Relaxed structures: P42/mnm IrO2(101) on P63/mmc Cd(10-10)

2 cells of IrO2(101) on 3 of Cd(10-10), with [10-1] along [0001]; the film is strained by +1.4% and +0.0% in the plane and −0.6% along its normal. The learned potential PET-MAD placed the film on the substrate, for up to three pairs of terminations. DFT then relaxed up to 6 Å on each side of the interface, with the rest of the substrate held and the rest of the film rigid, and the same atoms of each slab alone.

The interface (30 Cd, 20 Ir and 40 O atoms), relaxed in r2SCAN+rVV10:
90
Lattice="0 5.5486 0 -8.9427 0 0 0 0 38.4" pbc="T T F"
Cd -8.934 4.15 7.002
Cd -5.953 4.15 7.002
Cd -2.972 4.15 7.002
Cd -7.449 1.382 7.474
Cd -4.468 1.382 7.474
Cd -1.487 1.382 7.474
Cd -7.452 4.161 9.634
Cd -4.471 4.161 9.634
Cd -1.49 4.161 9.634
Cd -5.963 1.391 10.289
Cd -2.982 1.391 10.289
Cd -0.001 1.391 10.289
Cd -5.962 4.162 12.162
Cd -2.981 4.162 12.162
Cd 0 4.162 12.162
Cd -7.452 1.387 13.023
Cd -4.471 1.387 13.023
Cd -1.49 1.387 13.023
Cd -7.323 3.903 14.711
Cd -1.473 4.272 14.833
Cd -4.385 4.13 14.984
Cd -2.997 1.277 15.472
Cd -6.167 0.896 15.577
Cd -0.097 1.833 15.744
Cd -8.501 4.912 17.207
Cd -4.645 2.42 17.459
Cd -1.864 1.045 18.114
Cd -2.205 3.848 18.081
Cd -7.349 2.296 18.249
Cd -5.836 5.133 18.288
O -4.512 1.093 19.433
O -8.932 1.154 19.44
O -8.618 3.859 19.432
O -4.209 3.933 19.387
Ir -5.471 2.636 20.272
Ir -0.998 2.667 20.299
Ir -7.689 5.409 20.275
Ir -3.186 5.451 20.279
O -6.801 1.434 21.116
O -2.326 1.473 21.13
O -6.353 4.212 21.108
O -1.871 4.249 21.119
O -8.622 0.123 22.12
O -4.142 0.119 22.108
O -4.537 2.892 22.11
O -0.059 2.904 22.12
Ir -7.693 1.688 22.891
Ir -3.227 1.694 22.893
Ir -5.458 4.462 22.884
Ir -0.989 4.471 22.896
O -6.346 0.51 23.696
O -1.881 0.514 23.702
O -6.804 3.285 23.698
O -2.337 3.289 23.7
O -8.574 1.912 24.662
O -4.106 1.913 24.662
O -4.58 4.687 24.659
O -0.11 4.686 24.665
Ir -5.461 0.744 25.459
Ir -0.989 0.744 25.459
Ir -7.695 3.518 25.459
Ir -3.223 3.518 25.459
O -6.359 2.34 26.266
O -1.887 2.34 26.266
O -6.796 5.114 26.267
O -2.325 5.114 26.267
O -4.587 0.97 27.233
O -0.116 0.97 27.233
O -8.571 3.743 27.234
O -4.099 3.743 27.234
Ir -5.443 2.584 28.043
Ir -0.971 2.584 28.043
Ir -7.715 5.358 28.043
Ir -3.244 5.358 28.043
O -6.837 1.431 28.805
O -2.366 1.431 28.805
O -6.316 4.209 28.803
O -1.845 4.209 28.803
O -8.588 0.064 29.821
O -4.117 0.064 29.821
O -4.576 2.837 29.824
O -0.104 2.837 29.824
Ir -7.578 1.708 30.59
Ir -3.107 1.708 30.59
Ir -5.582 4.482 30.59
Ir -1.111 4.482 30.59
O -6.35 0.473 31.383
O -1.878 0.473 31.383
O -6.812 3.247 31.384
O -2.341 3.247 31.384

The strained slab of P42/mnm IrO2(101) alone (20 Ir and 40 O atoms), relaxed in r2SCAN+rVV10:
60
Lattice="0 5.5486 0 -8.9427 0 0 0 0 25.6" pbc="T T F"
O -4.564 1.038 6.936
O -0.092 1.038 6.937
O -8.582 3.812 6.938
O -4.11 3.812 6.937
Ir -5.346 2.568 7.693
Ir -0.875 2.568 7.694
Ir -7.8 5.342 7.694
Ir -3.328 5.342 7.694
O -6.803 1.44 8.438
O -2.332 1.439 8.438
O -6.343 4.213 8.439
O -1.871 4.213 8.439
O -8.547 0.09 9.482
O -4.075 0.09 9.481
O -4.599 2.865 9.481
O -0.128 2.864 9.481
Ir -7.67 1.704 10.225
Ir -3.199 1.704 10.225
Ir -5.476 4.478 10.225
Ir -1.005 4.478 10.225
O -6.321 0.547 11.031
O -1.85 0.547 11.031
O -6.825 3.321 11.031
O -2.354 3.321 11.031
O -8.561 1.928 12.008
O -4.09 1.928 12.009
O -4.585 4.703 12.009
O -0.113 4.703 12.009
Ir -5.456 0.765 12.801
Ir -0.985 0.765 12.801
Ir -7.69 3.539 12.801
Ir -3.219 3.539 12.801
O -6.354 2.361 13.607
O -1.883 2.361 13.607
O -6.792 5.136 13.608
O -2.321 5.136 13.608
O -4.583 0.991 14.574
O -0.111 0.991 14.574
O -8.566 3.764 14.575
O -4.095 3.764 14.575
Ir -5.438 2.605 15.384
Ir -0.967 2.605 15.384
Ir -7.711 5.38 15.384
Ir -3.24 5.38 15.384
O -6.833 1.453 16.146
O -2.362 1.453 16.146
O -6.312 4.23 16.144
O -1.84 4.23 16.144
O -8.584 0.085 17.163
O -4.113 0.085 17.163
O -4.571 2.858 17.165
O -0.1 2.858 17.165
Ir -7.574 1.729 17.931
Ir -3.102 1.729 17.931
Ir -5.577 4.503 17.931
Ir -1.106 4.503 17.931
O -6.345 0.494 18.724
O -1.874 0.494 18.724
O -6.808 3.268 18.725
O -2.337 3.268 18.725
